Relaxed point defects in InZn2Al3Se8 (P-4)

Each is one defect in a periodic cell, named by the atoms that it adds and removes. Nearby atoms may have rearranged, and its site needn't be the most stable one. Unless it was free, the lattice is the bulk crystal's, which may come from another functional.

Al in place of one Zn atom (Al13In4Se32Zn7, charge +1), relaxed in r2SCAN+rVV10:
56
Lattice="-11.2351 0 0 0 -11.2351 0 -5.6176 -5.6176 10.9158" pbc="T T T"
Al -8.432 -8.426 -0.001
Zn -2.816 -8.429 0.004
In -0.039 -5.578 0.034
Zn -8.432 -2.812 0.012
Zn -2.816 -2.811 0.01
In -5.586 -0.024 0.036
Se -9.729 -9.795 1.494
Se -7.119 -7.064 1.487
Se -1.494 -1.406 1.547
Se -4.1 -9.827 1.566
Se -1.513 -7.034 1.554
Se -9.725 -4.212 1.56
Se -4.12 -4.222 1.557
Se -7.123 -1.417 1.551
Al -5.612 -8.46 2.809
Al -11.237 -8.393 2.808
Al -11.227 -2.803 2.791
Al -5.622 -2.818 2.792
Se -9.765 -12.611 4.045
Se -4.15 -12.623 4.033
Se -7.105 -9.854 4.044
Se -12.687 -9.84 4.045
Se -4.169 -7.006 4.048
Se -12.711 -4.227 4.024
Se -7.096 -4.238 4.041
Se -9.756 -6.995 4.052
Zn -5.625 -11.252 5.436
Zn -11.242 -5.603 5.437
Al -2.81 -2.81 5.439
Zn -11.226 -11.237 5.46
Al -8.428 -8.428 5.472
Al -2.81 -8.425 5.456
Zn -5.638 -5.62 5.458
Al -8.428 -2.808 5.456
Se -12.624 -12.708 6.863
Se -7.004 -12.699 6.869
Se -9.844 -9.778 6.878
Se -4.224 -9.801 6.857
Se -12.635 -7.056 6.866
Se -7.018 -7.076 6.882
Se -9.852 -4.158 6.863
Se -4.236 -4.148 6.857
Al -14.015 -11.232 8.119
Al -8.423 -11.242 8.137
Al -14.081 -5.621 8.118
Al -8.438 -5.611 8.14
Se -12.678 -15.334 9.418
Se -7.037 -15.326 9.359
Se -9.827 -12.755 9.363
Se -15.422 -12.746 9.423
Se -12.656 -9.705 9.355
Se -7.029 -9.72 9.363
Se -15.442 -7.142 9.36
Se -9.839 -7.128 9.368
In -11.207 -11.194 10.86
In -5.653 -5.644 10.859

In in place of one Se atom (Al12In5Se31Zn8, charge +1), loosely relaxed in r2SCAN+rVV10:
56
Lattice="-11.2351 0 0 0 -11.2351 0 -5.6176 -5.6176 10.9158" pbc="T T T"
In -10.856 -11.199 0.015
Zn -2.702 -8.498 0.031
In -11.228 -5.643 0.071
Se -4.122 -9.84 1.549
Se -7.198 -7.068 1.49
Se -9.724 -4.153 1.538
Se -4.136 -4.173 1.526
Se -7.157 -1.392 1.478
Se -1.46 -1.333 1.452
Se -1.321 -7.213 1.612
In -9.487 -10.367 2.381
Al -5.624 -8.418 2.718
Al -11.327 -2.797 2.695
Al -5.639 -2.783 2.757
Al -11.148 -8.425 3.152
Se -4.155 -12.598 3.989
Se -7.136 -9.798 4.025
Se -4.214 -6.98 4.004
Se -12.722 -4.223 4.023
Se -7.114 -4.195 4.006
Se -9.904 -12.604 4.081
Se -12.808 -9.844 4.132
Se -9.724 -6.835 4.181
Zn -5.626 -11.295 5.416
Zn -5.659 -5.593 5.433
Al -2.841 -2.809 5.418
Al -8.403 -14.031 5.461
Al -8.452 -8.351 5.53
Al -2.917 -8.398 5.472
Zn -11.26 -5.499 5.529
Zn -11.352 -11.186 5.559
Se -12.64 -7.088 6.813
Se -4.243 -4.156 6.834
Se -12.688 -12.721 6.897
Se -7.011 -12.687 6.857
Se -9.834 -9.788 6.889
Se -4.333 -9.793 6.852
Se -6.973 -7.064 6.9
Se -9.796 -4.098 6.922
Al -14.118 -11.231 8.112
Al -14.085 -5.68 8.062
Al -8.423 -11.252 8.18
Al -8.359 -5.585 8.195
Se -15.481 -7.226 9.191
Se -12.594 -15.444 9.251
Se -15.512 -12.768 9.338
Se -12.67 -9.753 9.323
Se -9.812 -7.138 9.324
Se -6.916 -15.386 9.432
Se -9.775 -12.772 9.449
Se -7.016 -9.769 9.415
Zn -13.752 -13.845 10.536
Zn -14.096 -8.416 10.805
In -11.231 -11.208 10.887
Zn -8.398 -8.388 10.903
In -11.183 -5.637 10.877

In in place of one Se atom (Al12In5Se31Zn8, charge +3), relaxed in r2SCAN+rVV10:
56
Lattice="-11.2351 0 0 0 -11.2351 0 -5.6176 -5.6176 10.9158" pbc="T T T"
In -11.13 -11.209 0.106
Se -7.079 -1.458 1.386
Se -4.116 -9.859 1.549
Se -7.198 -7.009 1.493
Se -1.521 -7.009 1.468
Se -4.123 -4.155 1.545
Se -9.71 -4.205 1.561
Se -1.517 -1.357 1.569
In -8.96 -10.872 2.215
Al -5.633 -8.404 2.657
Al -11.304 -2.852 2.721
Al -5.608 -2.8 2.827
Al -11.573 -8.093 3.129
Se -4.159 -12.582 4.027
Se -12.772 -9.865 4.041
Se -7.136 -9.799 4.023
Se -9.753 -6.964 4.027
Se -4.219 -7.019 3.982
Se -7.115 -4.218 4.004
Se -9.883 -12.664 4.119
Se -12.712 -4.231 4.052
Zn -5.635 -5.609 5.41
Al -2.84 -2.805 5.445
Zn -5.623 -11.304 5.479
Zn -11.31 -11.17 5.544
Al -8.494 -8.387 5.528
Al -2.913 -8.408 5.455
Zn -11.245 -5.554 5.513
Al -8.363 -2.832 5.499
Se -12.655 -7.104 6.824
Se -6.972 -7.095 6.839
Se -4.278 -4.143 6.834
Se -12.658 -12.695 6.863
Se -7.009 -12.695 6.899
Se -9.877 -9.761 6.902
Se -4.328 -9.735 6.856
Se -9.8 -4.147 6.9
Al -14.102 -5.639 8.049
Al -14.098 -11.207 8.073
Al -8.443 -11.236 8.166
Al -8.341 -5.616 8.153
Se -12.612 -15.411 9.24
Se -15.492 -12.746 9.303
Se -12.687 -9.718 9.313
Se -15.499 -7.095 9.345
Se -9.78 -7.139 9.316
Se -9.859 -12.736 9.382
Se -7.034 -9.716 9.362
Se -6.952 -15.342 9.451
Zn -13.696 -13.744 10.509
Zn -14.144 -8.486 10.805
In -11.142 -5.585 10.803
Zn -8.472 -14.08 10.889
In -16.816 -11.188 10.889
In -11.234 -11.158 10.891
Zn -8.4 -8.396 10.908

In in place of one Se atom (Al12In5Se31Zn8, charge -1), loosely relaxed in r2SCAN+rVV10:
56
Lattice="-11.2351 0 0 0 -11.2351 0 -5.6176 -5.6176 10.9158" pbc="T T T"
Zn -2.744 -8.482 0.018
In -11.201 -5.733 0.037
In -11.058 -11.22 0.138
Se -4.18 -9.82 1.531
Se -7.037 -6.872 1.536
Se -9.769 -4.171 1.524
Se -7.157 -1.411 1.463
Se -1.583 -1.431 1.529
Se -1.402 -7.176 1.604
Se -4.094 -4.169 1.556
In -9.308 -9.837 1.761
Al -5.629 -8.355 2.747
Al -11.32 -2.795 2.732
Al -5.641 -2.788 2.745
Al -11.167 -8.54 3.025
Se -9.833 -12.602 4.017
Se -4.196 -12.605 4.033
Se -7.12 -9.775 4.041
Se -7.112 -4.203 4.008
Se -12.831 -9.875 4.134
Se -4.169 -7.007 4.089
Se -12.728 -4.226 4.058
Se -9.82 -6.89 4.174
Al -8.437 -14.019 5.424
Zn -5.652 -5.59 5.445
Al -2.852 -2.808 5.441
Zn -11.292 -11.229 5.463
Zn -5.646 -11.237 5.451
Al -8.472 -8.359 5.487
Al -2.881 -8.445 5.533
Zn -11.282 -5.535 5.541
Se -12.663 -12.711 6.862
Se -7.016 -12.701 6.852
Se -9.834 -9.807 6.865
Se -4.286 -9.83 6.927
Se -12.656 -7.086 6.867
Se -7.01 -7.064 6.879
Se -4.245 -4.159 6.86
Se -9.808 -4.109 6.883
Al -14.076 -5.65 8.143
Al -14.072 -11.285 8.182
Al -8.418 -11.26 8.155
Al -8.404 -5.59 8.17
Se -12.493 -15.37 9.128
Se -15.517 -7.182 9.231
Se -12.663 -9.722 9.333
Se -9.813 -7.146 9.34
Se -6.996 -15.396 9.406
Se -9.797 -12.754 9.41
Se -7.001 -9.805 9.408
Se -15.334 -12.847 9.47
Zn -14.141 -8.408 10.809
In -11.254 -5.605 10.834
Zn -13.676 -14.165 10.905
In -11.171 -11.152 10.873
Zn -8.398 -8.428 10.891

In in place of one Se atom (Al12In5Se31Zn8, charge -3), loosely relaxed in r2SCAN+rVV10:
56
Lattice="-11.2351 0 0 0 -11.2351 0 -5.6176 -5.6176 10.9158" pbc="T T T"
Zn -8.598 -8.429 0.149
In -0.083 -5.652 0.054
In -5.357 -6.214 0.526
Se -1.704 -7.143 1.365
Se -9.884 -10.019 1.451
Se -4.196 -9.8 1.472
Se -9.817 -4.149 1.535
Se -1.519 -1.375 1.452
Se -4.117 -4.057 1.574
Se -7.172 -1.422 1.554
Se -7.774 -7.028 1.976
Al -11.377 -8.515 2.624
Al -5.726 -8.223 2.603
Al -5.615 -2.753 2.798
Al -11.292 -2.737 2.776
In -9.749 -7.03 3.87
Se -6.873 -9.867 4.039
Se -12.763 -4.111 4.038
Se -9.794 -12.601 4.084
Se -4.147 -12.571 4.052
Se -12.819 -9.888 4.054
Se -4.185 -6.99 4.073
Se -7.069 -4.167 4.105
Zn -11.012 -5.37 5.208
Al -8.298 -8.467 5.395
Al -8.401 -13.973 5.521
Al -2.836 -13.976 5.458
Zn -11.247 -11.15 5.48
Zn -5.478 -11.152 5.491
Al -14.009 -8.371 5.482
Zn -5.61 -5.615 5.506
Se -12.521 -6.942 6.738
Se -6.918 -12.623 6.849
Se -12.639 -12.675 6.875
Se -9.769 -9.764 6.863
Se -9.809 -4.071 6.931
Se -4.196 -4.132 6.893
Se -4.092 -9.773 6.966
Se -6.9 -7.112 6.954
Al -8.408 -11.239 8.128
Al -13.951 -5.601 8.095
Al -8.412 -5.647 8.063
Al -13.944 -11.236 8.297
Se -9.837 -12.759 9.139
Se -6.997 -15.415 9.284
Se -15.267 -7.227 9.273
Se -9.87 -7.105 9.309
Se -15.493 -12.732 9.399
Se -7.043 -9.717 9.395
Se -12.717 -15.287 9.462
Se -12.453 -10.034 9.661
Zn -8.553 -14.116 10.679
In -5.585 -5.783 10.71
Zn -13.909 -8.562 10.88
Zn -8.505 -8.403 10.882
In -11.281 -5.645 10.904

In in place of one Se atom (Al12In5Se31Zn8, charge +2, atomic moments summing to 0.5 μB), loosely relaxed in r2SCAN+rVV10:
56
Lattice="-11.2351 0 0 0 -11.2351 0 -5.6176 -5.6176 10.9158" pbc="T T T"
In -11.065 -11.239 0.009
Zn -2.77 -8.473 0.015
In -11.226 -5.626 0.032
Se -4.133 -9.845 1.546
Se -7.199 -7.04 1.487
Se -9.733 -4.173 1.547
Se -4.17 -4.118 1.532
Se -1.508 -1.353 1.508
Se -7.195 -1.347 1.464
Se -1.33 -7.208 1.561
In -9.29 -10.57 2.341
Al -5.63 -8.405 2.697
Al -11.329 -2.828 2.712
Al -5.668 -2.745 2.791
Al -11.174 -8.453 3.032
Se -4.172 -12.574 4.009
Se -7.131 -9.798 4.036
Se -4.203 -6.979 3.97
Se -12.742 -4.236 4.02
Se -7.128 -4.197 3.996
Se -9.907 -12.629 4.099
Se -12.761 -9.881 4.075
Se -9.72 -6.929 4.104
Al -2.879 -8.393 5.414
Zn -5.652 -5.602 5.405
Al -2.848 -2.801 5.419
Al -8.392 -14.046 5.473
Zn -5.629 -11.284 5.46
Al -8.452 -8.365 5.542
Zn -11.258 -5.555 5.468
Zn -11.339 -11.187 5.569
Se -4.306 -9.737 6.827
Se -12.648 -7.086 6.8
Se -4.263 -4.153 6.819
Se -12.686 -12.711 6.889
Se -7.026 -12.682 6.876
Se -9.844 -9.78 6.894
Se -6.972 -7.063 6.886
Se -9.818 -4.131 6.88
Al -14.094 -5.655 8.045
Al -14.109 -11.198 8.086
Al -8.437 -11.241 8.19
Al -8.378 -5.592 8.165
Se -12.607 -15.421 9.241
Se -15.506 -12.739 9.302
Se -12.679 -9.723 9.326
Se -15.484 -7.173 9.256
Se -9.825 -7.131 9.311
Se -6.956 -15.349 9.414
Se -9.819 -12.759 9.429
Se -7.024 -9.743 9.404
Zn -13.709 -13.755 10.49
Zn -14.118 -8.441 10.823
In -11.188 -5.609 10.846
In -11.235 -11.177 10.891
Zn -8.424 -8.382 10.886

In in place of one Se atom (Al12In5Se31Zn8, charge -2, atomic moments summing to 0.5 μB), relaxed in r2SCAN+rVV10:
56
Lattice="-11.2351 0 0 0 -11.2351 0 -5.6176 -5.6176 10.9158" pbc="T T T"
Zn -8.241 -8.618 0.047
Zn -2.757 -8.452 0.004
In -11.22 -5.721 0.024
In -11.038 -11.075 0.153
Se -4.186 -9.801 1.521
Se -7.061 -6.912 1.528
Se -9.778 -4.16 1.512
Se -7.118 -1.451 1.492
Se -1.568 -1.423 1.509
Se -1.475 -7.097 1.592
Se -4.047 -4.238 1.572
In -9.211 -10.045 1.888
Al -11.314 -2.774 2.729
Al -5.599 -2.835 2.739
Al -11.13 -8.575 2.827
Al -5.628 -8.351 2.761
Se -9.813 -12.631 4.048
Se -4.187 -12.619 4.04
Se -7.103 -4.21 4.019
Se -12.805 -9.836 4.089
Se -7.039 -9.773 4.119
Se -4.163 -6.988 4.093
Se -9.832 -6.925 4.12
Se -12.717 -4.214 4.062
Al -2.834 -14.034 5.448
Zn -11.291 -11.205 5.421
Zn -5.604 -11.244 5.493
Al -8.479 -8.356 5.462
Al -2.858 -8.441 5.508
Zn -11.262 -5.561 5.505
Zn -5.656 -5.591 5.456
Al -8.445 -2.815 5.451
Se -9.839 -9.798 6.846
Se -12.653 -12.682 6.855
Se -7.022 -12.702 6.86
Se -4.254 -9.802 6.933
Se -12.647 -7.079 6.851
Se -7.039 -7.055 6.878
Se -4.229 -4.16 6.858
Se -9.839 -4.134 6.889
Al -8.429 -11.248 8.142
Al -14.063 -5.65 8.146
Al -14.06 -11.259 8.188
Al -8.443 -5.603 8.183
Se -12.53 -15.349 9.154
Se -15.514 -7.148 9.248
Se -7.052 -15.375 9.368
Se -15.353 -12.807 9.442
Se -9.817 -12.741 9.386
Se -7.009 -9.79 9.385
Se -12.647 -9.715 9.357
Se -9.834 -7.156 9.378
Zn -14.136 -8.385 10.816
In -11.184 -11.175 10.898
Zn -8.396 -8.446 10.912
In -11.288 -5.591 10.851

In in place of one Se atom (Al12In5Se31Zn8, charge -4, atomic moments summing to 0.6 μB), relaxed in r2SCAN+rVV10:
56
Lattice="-11.2351 0 0 0 -11.2351 0 -5.6176 -5.6176 10.9158" pbc="T T T"
Zn -8.578 -8.433 0.098
In -5.637 -0.113 0.059
In -11.248 -5.785 0.216
In -5.339 -6.202 0.53
Se -9.92 -9.978 1.426
Se -1.872 -7.213 1.409
Se -1.532 -1.353 1.428
Se -4.2 -9.765 1.48
Se -4.136 -4.009 1.539
Se -9.771 -4.045 1.586
Se -7.256 -1.446 1.607
Se -7.786 -7.035 1.958
Al -11.459 -8.506 2.594
Al -5.719 -8.199 2.589
Al -5.653 -2.755 2.794
Al -11.276 -2.672 2.769
In -9.779 -7.063 3.839
Se -4.169 -12.575 4.05
Se -6.869 -9.844 4.034
Se -12.75 -4.069 4.023
Se -9.791 -12.556 4.106
Se -12.808 -9.904 4.087
Se -4.186 -6.98 4.082
Se -7.049 -4.186 4.137
Zn -11.002 -5.367 5.169
Al -8.304 -8.455 5.392
Al -8.402 -13.967 5.506
Al -2.829 -13.954 5.46
Zn -11.221 -11.137 5.519
Zn -5.483 -11.137 5.486
Al -14.012 -8.372 5.479
Zn -5.582 -5.625 5.539
Se -12.529 -6.928 6.72
Se -6.929 -12.612 6.835
Se -12.622 -12.669 6.871
Se -9.745 -9.75 6.887
Se -6.897 -7.125 6.949
Se -9.807 -4.071 6.909
Se -4.17 -4.13 6.891
Se -4.089 -9.773 6.963
Al -8.417 -5.663 8.036
Al -13.924 -5.584 8.113
Al -8.381 -11.223 8.161
Al -13.946 -11.255 8.292
Se -9.85 -12.746 9.123
Se -7.016 -15.416 9.257
Se -15.461 -12.775 9.327
Se -15.261 -7.217 9.262
Se -9.849 -7.127 9.259
Se -12.672 -15.321 9.488
Se -6.986 -9.794 9.459
Se -12.469 -10.027 9.653
Zn -8.595 -14.152 10.64
In -5.587 -5.775 10.691
Zn -8.467 -8.413 10.819
Zn -13.917 -8.556 10.884

In in place of one Zn atom (Al12In5Se32Zn7, charge +1), loosely relaxed in r2SCAN+rVV10:
56
Lattice="-11.2351 0 0 0 -11.2351 0 -5.6176 -5.6176 10.9158" pbc="T T T"
In -0.054 -5.549 0.025
Zn -8.431 -2.809 0.02
Zn -2.817 -2.81 0.004
In -5.572 -0.051 0.026
Se -1.5 -7.044 1.541
Se -9.777 -9.918 1.608
Se -4.107 -9.82 1.551
Se -7.068 -6.945 1.604
Se -9.723 -4.216 1.565
Se -4.096 -4.207 1.566
Se -7.122 -1.41 1.558
Se -1.52 -1.423 1.558
Al -11.264 -8.425 2.82
Al -5.585 -8.435 2.819
Al -11.236 -2.812 2.792
Al -5.61 -2.807 2.793
Se -4.15 -12.618 4.049
Se -7.091 -9.838 4.033
Se -9.768 -7.011 4.034
Se -12.71 -4.228 4.043
Se -7.081 -4.222 4.049
Se -9.779 -12.624 4.054
Se -12.722 -9.862 4.05
Se -4.143 -6.986 4.053
Zn -5.627 -11.238 5.44
Zn -11.236 -5.617 5.435
Zn -11.242 -11.241 5.463
Al -8.429 -8.427 5.461
Al -2.812 -8.425 5.455
Zn -5.626 -5.615 5.463
Al -8.429 -2.809 5.457
Al -2.81 -2.808 5.457
Se -12.633 -12.7 6.883
Se -7.017 -12.689 6.861
Se -9.853 -9.775 6.862
Se -4.249 -9.759 6.855
Se -12.607 -7.096 6.856
Se -7.005 -7.084 6.868
Se -9.845 -4.167 6.855
Se -4.221 -4.16 6.877
Al -14.044 -11.201 8.098
Al -8.435 -11.233 8.13
Al -14.048 -5.654 8.099
Al -8.427 -5.621 8.126
Se -12.56 -15.394 9.302
Se -15.543 -12.685 9.304
Se -7.046 -9.703 9.349
Se -7.036 -15.334 9.357
Se -9.834 -12.749 9.361
Se -12.668 -9.719 9.37
Se -15.432 -7.128 9.375
Se -9.821 -7.139 9.356
In -14.051 -14.042 10.91
Zn -8.434 -14.043 10.91
In -11.184 -11.18 10.877
In -5.679 -5.662 10.877

In in place of one Zn atom (Al12In5Se32Zn7, charge -1), loosely relaxed in r2SCAN+rVV10:
56
Lattice="-11.2351 0 0 0 -11.2351 0 -5.6176 -5.6176 10.9158" pbc="T T T"
In -5.576 -11.238 0.029
Zn -2.847 -8.395 0.031
In -0.076 -5.717 0.065
Se -9.752 -9.816 1.543
Se -7.124 -7.023 1.517
Se -9.754 -4.275 1.497
Se -4.121 -4.184 1.471
Se -7.134 -1.43 1.498
Se -1.52 -1.411 1.504
Se -4.102 -9.805 1.593
Se -1.548 -7.092 1.658
Al -11.239 -2.844 2.684
Al -5.631 -2.821 2.725
Al -5.617 -8.403 2.77
Al -11.253 -8.495 2.877
Se -9.561 -12.743 3.664
Se -4.19 -12.613 3.987
Se -7.121 -9.776 4.04
Se -9.769 -6.963 4.011
Se -4.114 -7.044 4.041
Se -7.023 -4.275 4.01
Se -12.716 -4.173 4.04
Se -12.552 -9.954 4.235
Al -8.41 -2.806 5.332
Zn -5.633 -11.206 5.396
Al -13.99 -8.488 5.445
Zn -11.252 -5.61 5.421
Zn -5.547 -5.633 5.419
Al -2.937 -2.827 5.432
Al -8.365 -8.278 5.478
In -10.711 -11.71 5.975
Se -7.048 -12.64 6.782
Se -4.282 -9.745 6.84
Se -9.835 -4.121 6.787
Se -12.643 -7.047 6.856
Se -6.929 -6.981 6.874
Se -4.276 -4.19 6.868
Se -12.953 -12.86 7.026
Se -9.703 -9.334 7.086
Al -8.465 -11.149 8.061
Al -14.043 -5.597 8.148
Al -8.422 -5.564 8.098
Al -14.22 -11.251 8.169
Se -12.728 -9.755 9.316
Se -9.819 -7.066 9.338
Se -12.637 -15.357 9.401
Se -7.068 -15.29 9.375
Se -15.55 -12.795 9.4
Se -9.815 -12.696 9.355
Se -6.988 -9.783 9.39
Se -15.465 -7.103 9.363
Zn -8.406 -8.412 10.83
In -5.642 -16.818 10.893
Zn -14.066 -14.046 10.901
In -11.267 -11.22 10.866
Zn -14.093 -8.447 10.892

In in place of one Zn atom (Al12In5Se32Zn7, charge -2, atomic moments summing to 0.6 μB), relaxed in r2SCAN+rVV10:
56
Lattice="-11.2351 0 0 0 -11.2351 0 -5.6176 -5.6176 10.9158" pbc="T T T"
In -5.578 -11.238 0.015
In -5.624 -5.666 0.014
In -11.234 -0.026 0.036
In -0.073 -5.724 0.057
Se -9.771 -4.254 1.479
Se -4.093 -4.135 1.498
Se -7.139 -1.423 1.483
Se -9.732 -9.761 1.569
Se -4.124 -9.78 1.575
Se -7.213 -7.06 1.574
Se -1.56 -7.084 1.646
Se -1.596 -1.451 1.557
Al -11.272 -2.853 2.688
Al -5.618 -2.798 2.716
Al -5.66 -8.411 2.772
Al -11.249 -8.47 2.871
Se -9.569 -12.75 3.638
Se -4.188 -12.598 3.994
Se -9.768 -6.953 4.024
Se -4.134 -7.047 4.028
Se -7.019 -4.246 4.01
Se -7.112 -9.809 4.065
Se -12.704 -4.199 4.069
Se -12.555 -9.924 4.231
Al -8.419 -2.783 5.333
Zn -5.602 -11.207 5.427
Al -13.996 -8.47 5.447
Zn -5.554 -5.627 5.406
Al -2.936 -2.831 5.418
Al -8.365 -8.291 5.465
Zn -11.217 -5.603 5.452
In -10.707 -11.728 5.967
Se -7.034 -12.643 6.777
Se -12.631 -7.042 6.846
Se -9.821 -4.099 6.804
Se -4.275 -9.725 6.852
Se -6.945 -6.969 6.858
Se -4.27 -4.195 6.854
Se -12.969 -12.849 7.015
Se -9.693 -9.354 7.079
Al -8.442 -11.16 8.061
Al -14.044 -5.616 8.136
Al -8.41 -5.543 8.111
Al -14.209 -11.228 8.178
Se -9.785 -12.718 9.297
Se -12.704 -9.774 9.323
Se -15.447 -7.138 9.303
Se -9.821 -7.062 9.32
Se -12.656 -15.36 9.394
Se -7.045 -15.305 9.383
Se -15.553 -12.788 9.378
Se -6.991 -9.777 9.396
Zn -8.419 -8.407 10.834
Zn -14.08 -14.043 10.898
Zn -8.457 -14.017 10.911
Zn -14.083 -8.448 10.852
